Relaxed surfaces of Ir3RhGaGe3 (Pm)

Miller indices refer to the conventional cell with roughly a = 5.5 Å, b = 3.6 Å, c = 6.2 Å, beta = 89.8°. A slab's termination, or an adsorbate's site, needn't be the most stable one. Unless it was free, the lattice is the bulk crystal's, which may come from another functional.

A (001) slab (2 Ga, 6 Ge, 6 Ir and 2 Rh atoms), relaxed in RPBE with the first 11 atoms held:
16
Lattice="3.6594 0 0 0 5.6463 0 0 0 26.0023" pbc="T T F"
Ge 1.83 1.247 6.199
Ir 0 2.83 6.914
Ir 0 5.629 7.232
Ge 1.83 4.01 8.11
Ge 0 1.703 9.162
Ir 1.83 0.07 9.892
Rh 1.83 2.867 10.416
Ga 0 4.546 11.259
Ge 1.83 1.111 12.243
Ir 0 2.812 13.17
Ir 0 0.027 13.599
Ge 1.83 3.999 14.398
Ge 0 1.688 15.489
Ir 1.83 0.103 16.195
Rh 1.83 2.891 16.648
Ga 0 4.484 17.285

A (001) slab with H added as an adsorbate (4 Ga, 12 Ge, 1 H, 12 Ir and 4 Rh atoms), relaxed in RPBE with the first 22 atoms held:
33
Lattice="3.6594 5.6463 0 -3.6594 5.6463 0 0 0 26.0023" pbc="T T F"
Ge -1.83 6.893 6.199
Ge 1.83 6.893 6.199
Ir 0 2.83 6.914
Ir 0 8.476 6.914
Ir 0 5.629 7.232
Ir 0 11.275 7.232
Ge -1.83 4.01 8.11
Ge 1.83 4.01 8.11
Ge 0 1.703 9.162
Ge 0 7.349 9.162
Ir -1.83 5.717 9.892
Ir 1.83 5.717 9.892
Rh -1.83 2.867 10.416
Rh 1.83 2.867 10.416
Ga 0 4.546 11.259
Ga 0 10.192 11.259
Ge -1.83 6.757 12.243
Ge 1.83 6.757 12.243
Ir 0 2.812 13.17
Ir 0 8.458 13.17
Ir 0 0.027 13.599
Ir 0 5.673 13.599
Ge -1.83 4.017 14.406
Ge 1.83 4.004 14.383
Ge -0.013 1.7 15.469
Ge 0.013 7.346 15.469
Ir 1.83 5.726 16.174
Ir -1.83 5.805 16.317
Rh -1.83 2.887 16.64
Rh 1.83 2.886 16.709
Ga 0.008 4.48 17.292
Ga -0.007 10.126 17.293
H -1.83 6.848 17.652

A (001) slab with H added as an adsorbate (4 Ga, 12 Ge, 1 H, 12 Ir and 4 Rh atoms), relaxed in RPBE with the first 22 atoms held:
33
Lattice="3.6594 5.6463 0 -3.6594 5.6463 0 0 0 26.0023" pbc="T T F"
Ga 0 4.483 6.217
Ga 0 10.129 6.217
Rh -1.83 2.889 6.853
Rh 1.83 2.889 6.853
Ir -1.83 5.748 7.307
Ir 1.83 5.748 7.307
Ge 0 1.687 8.013
Ge 0 7.333 8.013
Ge -1.83 3.996 9.102
Ge 1.83 3.996 9.102
Ir 0 0.027 9.903
Ir 0 5.673 9.903
Ir 0 2.812 10.333
Ir 0 8.458 10.333
Ge -1.83 6.757 11.259
Ge 1.83 6.757 11.259
Ga 0 4.546 12.243
Ga 0 10.192 12.243
Rh -1.83 2.867 13.086
Rh 1.83 2.867 13.086
Ir -1.83 5.717 13.61
Ir 1.83 5.717 13.61
Ge 0 7.329 14.345
Ge 0 1.663 14.363
Ge -1.831 3.99 15.379
Ge 1.831 3.99 15.379
Ir 0 5.652 16.237
Ir 0 11.255 16.407
Ir 0 2.824 16.576
Ir 0 8.482 16.698
Ge -1.81 6.89 17.341
Ge 1.811 6.89 17.341
H 0 10.003 17.661

A (001) slab (4 Ga, 12 Ge, 12 Ir and 4 Rh atoms), relaxed in RPBE with the first 22 atoms held:
32
Lattice="3.6594 5.6463 0 -3.6594 5.6463 0 0 0 26.0023" pbc="T T F"
Ge -1.83 6.893 6.199
Ge 1.83 6.893 6.199
Ir 0 2.83 6.914
Ir 0 8.476 6.914
Ir 0 5.629 7.232
Ir 0 11.275 7.232
Ge -1.83 4.01 8.11
Ge 1.83 4.01 8.11
Ge 0 1.703 9.162
Ge 0 7.349 9.162
Ir -1.83 5.717 9.892
Ir 1.83 5.717 9.892
Rh -1.83 2.867 10.416
Rh 1.83 2.867 10.416
Ga 0 4.546 11.259
Ga 0 10.192 11.259
Ge -1.83 6.757 12.243
Ge 1.83 6.757 12.243
Ir 0 2.812 13.17
Ir 0 8.458 13.17
Ir 0 0.027 13.599
Ir 0 5.673 13.599
Ge -1.83 3.999 14.399
Ge 1.83 4.004 14.397
Ge -0.002 1.679 15.488
Ge 0.002 7.325 15.488
Ir -1.83 5.741 16.201
Ir 1.83 5.742 16.201
Rh -1.83 2.884 16.641
Rh 1.83 2.882 16.639
Ga 0 4.471 17.283
Ga 0 10.117 17.284

A (001) slab with OH added as an adsorbate (4 Ga, 12 Ge, 1 H, 12 Ir, 1 O and 4 Rh atoms), relaxed in RPBE with the first 22 atoms held:
34
Lattice="3.6594 5.6463 0 -3.6594 5.6463 0 0 0 26.0023" pbc="T T F"
Ga 0 4.483 6.217
Ga 0 10.129 6.217
Rh -1.83 2.889 6.853
Rh 1.83 2.889 6.853
Ir -1.83 5.748 7.307
Ir 1.83 5.748 7.307
Ge 0 1.687 8.013
Ge 0 7.333 8.013
Ge -1.83 3.996 9.102
Ge 1.83 3.996 9.102
Ir 0 0.027 9.903
Ir 0 5.673 9.903
Ir 0 2.812 10.333
Ir 0 8.458 10.333
Ge -1.83 6.757 11.259
Ge 1.83 6.757 11.259
Ga 0 4.546 12.243
Ga 0 10.192 12.243
Rh -1.83 2.867 13.086
Rh 1.83 2.867 13.086
Ir -1.83 5.717 13.61
Ir 1.83 5.717 13.61
Ge 0.023 1.672 14.339
Ge -0.024 7.315 14.342
Ge -1.833 3.937 15.379
Ge 1.827 4.164 15.514
Ir -3.454 5.632 16.28
Ir -0.213 5.629 16.291
Ir 0.046 2.796 16.547
Ir -0.051 8.441 16.549
Ge 1.828 6.748 17.082
Ge -1.841 6.975 17.615
O -1.951 6.906 19.43
H -1.065 6.859 19.828

A (001) slab with OH added as an adsorbate (4 Ga, 12 Ge, 1 H, 12 Ir, 1 O and 4 Rh atoms), relaxed in RPBE with the first 22 atoms held:
34
Lattice="3.6594 5.6463 0 -3.6594 5.6463 0 0 0 26.0023" pbc="T T F"
Ge -1.83 6.893 6.199
Ge 1.83 6.893 6.199
Ir 0 2.83 6.914
Ir 0 8.476 6.914
Ir 0 5.629 7.232
Ir 0 11.275 7.232
Ge -1.83 4.01 8.11
Ge 1.83 4.01 8.11
Ge 0 1.703 9.162
Ge 0 7.349 9.162
Ir -1.83 5.717 9.892
Ir 1.83 5.717 9.892
Rh -1.83 2.867 10.416
Rh 1.83 2.867 10.416
Ga 0 4.546 11.259
Ga 0 10.192 11.259
Ge -1.83 6.757 12.243
Ge 1.83 6.757 12.243
Ir 0 2.812 13.17
Ir 0 8.458 13.17
Ir 0 0.027 13.599
Ir 0 5.673 13.599
Ge -1.807 4.018 14.34
Ge 1.806 4.019 14.346
Ge 0 7.463 15.548
Ge 0 1.331 15.695
Ir -1.587 5.666 16.202
Ir 1.587 5.666 16.215
Rh -1.642 2.919 16.517
Rh 1.64 2.919 16.527
Ga 0.003 10.082 17.036
Ga -0.011 4.508 17.852
O -0.173 4.483 19.672
H 0.679 4.379 20.126

A (001) slab (4 Ga, 12 Ge, 12 Ir and 4 Rh atoms), relaxed in RPBE with the first 22 atoms held:
32
Lattice="3.6594 5.6463 0 -3.6594 5.6463 0 0 0 26.0023" pbc="T T F"
Ga 0 4.483 6.217
Ga 0 10.129 6.217
Rh -1.83 2.889 6.853
Rh 1.83 2.889 6.853
Ir -1.83 5.748 7.307
Ir 1.83 5.748 7.307
Ge 0 1.687 8.013
Ge 0 7.333 8.013
Ge -1.83 3.996 9.102
Ge 1.83 3.996 9.102
Ir 0 0.027 9.903
Ir 0 5.673 9.903
Ir 0 2.812 10.333
Ir 0 8.458 10.333
Ge -1.83 6.757 11.259
Ge 1.83 6.757 11.259
Ga 0 4.546 12.243
Ga 0 10.192 12.243
Rh -1.83 2.867 13.086
Rh 1.83 2.867 13.086
Ir -1.83 5.717 13.61
Ir 1.83 5.717 13.61
Ge 0.018 1.671 14.377
Ge -0.018 7.317 14.378
Ge -1.833 3.959 15.317
Ge 1.827 4.078 15.506
Ir -3.441 5.624 16.326
Ir -0.224 5.624 16.327
Ir -0.068 2.831 16.601
Ir 0.062 8.478 16.603
Ge 1.827 6.678 17.132
Ge -1.833 7.115 17.477

A (001) slab (4 Ga, 12 Ge, 12 Ir and 4 Rh atoms), relaxed in RPBE with the first 22 atoms held:
32
Lattice="3.6594 5.6463 0 -3.6594 5.6463 0 0 0 26.0023" pbc="T T F"
Ge -1.83 6.893 6.199
Ge 1.83 6.893 6.199
Ir 0 2.83 6.914
Ir 0 8.476 6.914
Ir 0 5.629 7.232
Ir 0 11.275 7.232
Ge -1.83 4.01 8.11
Ge 1.83 4.01 8.11
Ge 0 1.703 9.162
Ge 0 7.349 9.162
Ir -1.83 5.717 9.892
Ir 1.83 5.717 9.892
Rh -1.83 2.867 10.416
Rh 1.83 2.867 10.416
Ga 0 4.546 11.259
Ga 0 10.192 11.259
Ge -1.83 6.757 12.243
Ge 1.83 6.757 12.243
Ir 0 2.812 13.17
Ir 0 8.458 13.17
Ir 0 0.027 13.599
Ir 0 5.673 13.599
Ge -1.81 4.002 14.391
Ge 1.81 4.002 14.391
Ge 0 7.427 15.471
Ge 0 1.532 15.574
Ir -1.669 5.723 16.209
Ir 1.669 5.723 16.209
Rh -1.769 2.886 16.631
Rh 1.769 2.886 16.631
Ga 0 10.165 17.083
Ga 0 4.418 17.51
